Relaxed surfaces of Mn4Si7 (P-4c2)

Miller indices refer to the conventional cell with roughly a = 5.5 Å, c = 17.2 Å. A slab's termination, or an adsorbate's site, needn't be the most stable one. Unless it was free, the lattice is the bulk crystal's, which may come from another functional.

A (113) slab (64 Mn and 112 Si atoms), relaxed in PBEsol with the first 66 atoms held:
176
Lattice="7.7047 0 0 3.8524 20.7177 0 0 0 26.9573" pbc="T T F"
Si 2.483 2.202 11.208
Mn 7.705 2.544 11.233
Mn 1.926 6.163 11.345
Si 7.085 6.338 11.369
Si 4.473 6.252 11.497
Si 7.875 12.345 11.529
Mn 7.705 9.973 11.584
Si 2.221 10.773 11.587
Si 0.445 0.331 11.711
Mn 9.631 13.783 11.824
Si 7.705 14.973 11.852
Si 9.708 16.308 11.948
Mn 7.705 17.402 11.936
Si 3.408 0.002 12.201
Mn 5.779 0.543 12.209
Si 5.483 10.277 12.325
Si 1.285 4.256 12.384
Mn 3.852 4.256 12.384
Si 6.419 4.256 12.384
Si 9.336 18.953 12.443
Mn 5.779 7.969 12.558
Si 3.408 8.51 12.567
Mn 3.852 11.828 12.831
Si 5.856 12.922 12.82
Si 3.852 14.258 12.916
Mn 5.779 15.448 12.943
Si 8.149 8.181 13.057
Si 4.022 16.885 13.239
Si 6.074 18.457 13.181
Mn 3.852 19.257 13.183
Si 4.473 2.261 13.27
Si 7.085 2.174 13.398
Mn 1.926 2.349 13.423
Mn 7.705 5.968 13.535
Si 2.483 6.31 13.56
Si 5.222 6.121 13.842
Mn 1.926 9.828 13.808
Si 7.535 10.817 13.802
Si 9.554 12.23 13.849
Mn 7.705 13.541 13.982
Si 1.369 0.243 14.123
Si 9.554 14.851 14.116
Si 7.535 16.264 14.163
Mn 9.631 17.254 14.157
Si 6.335 0.053 14.405
Mn 3.852 0.395 14.43
Mn 5.779 4.014 14.542
Si 3.232 4.189 14.566
Si 8.325 4.103 14.694
Si 4.022 10.196 14.726
Mn 3.852 7.824 14.782
Si 6.074 8.624 14.784
Si 8.149 18.9 14.908
Mn 5.779 11.634 15.021
Si 3.852 12.824 15.049
Si 5.856 14.159 15.145
Mn 3.852 15.253 15.133
Si 11.112 18.571 15.398
Mn 5.779 19.112 15.406
Si 1.631 8.128 15.522
Si 2.567 2.107 15.581
Si 5.138 2.107 15.581
Mn 7.705 2.107 15.581
Si 5.483 16.804 15.64
Mn 1.926 5.82 15.756
Si 7.26 6.361 15.764
Si 9.754 11.483 7.221
Mn 7.6 10.652 7.342
Si 5.241 10.626 7.358
Si 7.506 15.08 7.528
Si 9.581 16.344 7.478
Mn 9.587 13.955 7.607
Si 9.753 18.961 7.683
Si 1.353 4.637 7.8
Si 7.703 20.186 7.837
Si 6.224 4.65 7.945
Mn 7.791 17.769 7.871
Mn 5.808 0.607 7.955
Mn 3.775 4.649 8.076
Si 8.189 8.542 8.119
Si 3.449 8.66 8.077
Mn 5.788 8.613 8.287
Si 4.118 14.443 8.27
Mn 3.871 12.17 8.425
Si 6.303 12.572 8.403
Si 4.494 2.495 8.516
Si 3.862 17.183 8.57
Mn 5.771 15.984 8.715
Si 5.814 18.441 8.703
Si 5.018 6.504 8.939
Mn 3.845 19.585 8.887
Si 7.429 1.855 8.975
Si 2.474 6.475 9.016
Mn 1.946 2.741 9.055
Mn 7.725 6.504 9.148
Si 1.697 0.366 9.226
Mn 1.936 10.141 9.292
Si 9.371 12.438 9.418
Si 7.1 10.482 9.459
Si 9.763 15.027 9.628
Mn 7.694 13.963 9.704
Si 4.361 10.308 9.765
Si 7.743 16.354 9.77
Mn 9.673 17.548 9.809
Mn 3.85 0.647 9.98
Si 8.234 4.396 10.023
Si 7.825 18.94 10.035
Si 9.843 20.427 10.083
Si 3.169 4.398 10.209
Mn 5.766 4.551 10.209
Mn 3.805 8.123 10.318
Si 6.342 8.384 10.405
Si 9.041 8.263 10.529
Si 3.731 12.993 10.632
Si 5.694 14.396 10.628
Mn 5.766 11.975 10.662
Mn 3.853 15.701 10.843
Si 5.276 2.385 10.88
Si 5.713 17.007 10.9
Si 3.713 18.381 10.996
Mn 5.784 19.403 10.993
Mn 7.697 9.683 16.001
Si 9.69 10.773 15.989
Si 7.699 12.088 16.134
Mn 9.626 13.268 16.114
Mn 7.734 17.093 16.342
Si 4.251 6.107 16.41
Si 7.92 14.745 16.418
Si 10.012 16.471 16.389
Si 0.618 0.1 16.566
Si 3.229 0.061 16.595
Mn 5.792 0.18 16.638
Si 6.442 4.077 16.7
Mn 3.866 3.834 16.752
Si 3.737 8.754 16.915
Mn 5.81 7.76 16.97
Si 5.729 10.16 17.013
Si 1.528 3.986 17.055
Mn 3.827 11.418 17.12
Si 5.664 12.754 17.248
Si 3.631 14.27 17.301
Mn 5.819 15.112 17.298
Si 9.029 18.807 17.417
Si 6.421 18.655 17.533
Mn 3.771 18.918 17.665
Mn 1.829 1.795 17.807
Si 7.025 1.901 17.885
Mn 7.734 5.618 17.916
Si 2.065 6.746 17.935
Si 7.82 8.062 17.948
Si 4.437 1.958 18.148
Mn 1.927 9.426 18.053
Si 4.544 16.817 18.113
Si 7.702 10.662 18.346
Mn 7.694 13.086 18.282
Si 9.644 11.933 18.351
Si 7.217 16.512 18.594
Mn 9.614 16.91 18.63
Mn 7.668 20.453 18.711
Mn 5.9 3.852 18.83
Si 3.839 5.027 18.76
Si 9.325 14.644 18.788
Si 5.819 6.258 18.898
Mn 3.926 7.513 18.925
Si 5.178 20.5 18.938
Si 10.064 20.526 18.929
Si 8.255 3.545 19.124
Mn 5.658 11.258 19.126
Si 5.774 8.879 19.205
Si 3.697 10.034 19.288
Si 3.9 12.722 19.429
Mn 3.864 15.078 19.422
Si 5.974 14.003 19.493
Mn 5.781 18.355 19.621
Si 8.165 18.446 19.734
Si 3.558 17.778 19.984

A (103) slab (48 Mn and 84 Si atoms), relaxed in PBEsol with the first 54 atoms held:
132
Lattice="5.4481 0 0 0 23.7232 0 0 0 27.6452" pbc="T T F"
Mn 0 5.594 11.471
Si 4.192 0.506 11.55
Si 4.579 18.971 11.562
Mn 0 9.775 11.687
Si 1.088 20.459 11.738
Mn 2.724 2.222 12.024
Si 1.746 15.335 12.015
Si 3.633 16.829 12.13
Mn 2.724 6.321 12.162
Si 4.192 11.647 12.309
Si 1.088 7.889 12.483
Mn 0 22.448 12.458
Si 0.848 13.117 12.608
Mn 0 2.99 12.754
Si 3.633 4.343 12.786
Mn 2.724 18.951 12.892
Si 3.563 21.1 12.91
Si 0.848 0.879 13.004
Si 0.869 17.623 12.98
Si 3.563 9.092 13.063
Mn 2.724 23.259 13.229
Si 3.702 14.138 13.275
Mn 0 15.579 13.445
Si 0.869 5.233 13.537
Si 1.256 10.491 13.525
Si 4.36 6.721 13.712
Mn 0 19.76 13.661
Si 3.702 1.597 13.989
Mn 2.724 12.207 13.998
Si 1.815 3.091 14.104
Mn 2.724 16.306 14.136
Si 1.256 21.632 14.283
Mn 0 8.709 14.432
Si 4.36 17.874 14.457
Si 4.6 23.102 14.582
Mn 0 12.975 14.729
Si 1.815 14.328 14.761
Mn 2.724 5.212 14.867
Si 1.885 7.361 14.884
Si 4.579 3.885 14.954
Si 4.6 10.864 14.979
Si 1.885 19.077 15.038
Si 1.746 0.4 15.249
Mn 2.724 9.521 15.204
Mn 0 1.84 15.42
Si 4.579 15.218 15.511
Si 4.192 20.476 15.499
Mn 0 6.021 15.635
Si 1.088 16.705 15.686
Si 1.746 11.582 15.964
Mn 2.724 22.191 15.973
Mn 2.724 2.567 16.111
Si 3.633 13.076 16.078
Si 4.192 7.893 16.257
Si 1.676 3.835 7.237
Si 4.324 4.446 7.809
Si 1.581 0.825 8.177
Mn 2.581 5.853 8.163
Mn 0.099 2.565 8.54
Si 3.367 8.003 8.73
Mn 5.239 6.68 8.885
Si 3.788 1.151 9.005
Si 1.181 21.313 8.98
Mn 2.831 22.803 9.088
Si 3.718 13.757 9.197
Mn 2.74 3.248 9.317
Si 0.818 4.692 9.265
Si 3.939 17.851 9.356
Si 0.647 8.953 9.45
Si 1.172 14.363 9.7
Mn 0.134 19.453 9.663
Mn 0.097 23.563 9.719
Si 4.237 10.574 9.832
Si 3.611 5.371 10.094
Si 1.706 6.893 10.124
Mn 2.866 15.865 10.087
Mn 2.809 20.09 10.237
Si 4.556 21.561 10.306
Si 1.165 1.738 10.471
Mn 5.378 12.526 10.487
Si 4.578 3.171 10.642
Si 1.866 18.058 10.595
Mn 2.658 9.022 10.806
Mn 0.071 16.71 10.801
Si 4.535 7.661 10.926
Si 1.807 11.151 10.927
Si 1.922 22.766 11.118
Si 4.639 14.66 11.184
Mn 2.701 13.265 11.283
Si 1.758 4.147 11.357
Si 1.076 4.173 16.321
Mn 0.039 18.711 16.391
Si 0.817 9.391 16.568
Mn 0.056 22.972 16.667
Si 3.681 0.577 16.802
Mn 2.725 15.238 16.861
Si 3.621 17.359 16.864
Si 3.517 5.385 17.016
Si 0.915 20.848 17.018
Si 0.884 13.878 17.133
Si 3.6 10.377 17.198
Mn 2.809 19.484 17.222
Mn 5.441 11.739 17.366
Si 0.891 1.391 17.5
Si 4.478 2.945 17.543
Si 1.16 6.761 17.497
Mn 5.395 16.001 17.549
Mn 2.648 8.43 17.908
Si 3.801 21.603 17.93
Si 1.883 23.041 18.034
Mn 2.715 12.464 18.055
Si 1.422 17.735 18.066
Mn 5.391 4.942 18.312
Si 1.908 3.567 18.414
Si 4.225 14.189 18.358
Si 4.856 19.535 18.552
Mn 5.345 9.13 18.691
Mn 2.835 1.529 18.808
Si 1.657 10.55 18.801
Si 4.455 7.039 18.924
Mn 2.601 5.721 19.147
Si 4.623 0.149 19.177
Mn 0.202 21.798 19.216
Si 4.329 11.299 19.329
Si 2.063 20.425 19.278
Mn 0.145 2.361 19.503
Si 3.858 3.846 19.884
Si 1.533 7.789 19.882
Mn 2.869 22.461 19.913
Si 3.497 9.114 20.159
Si 1.297 0.382 20.279
Si 0.95 4.457 20.4
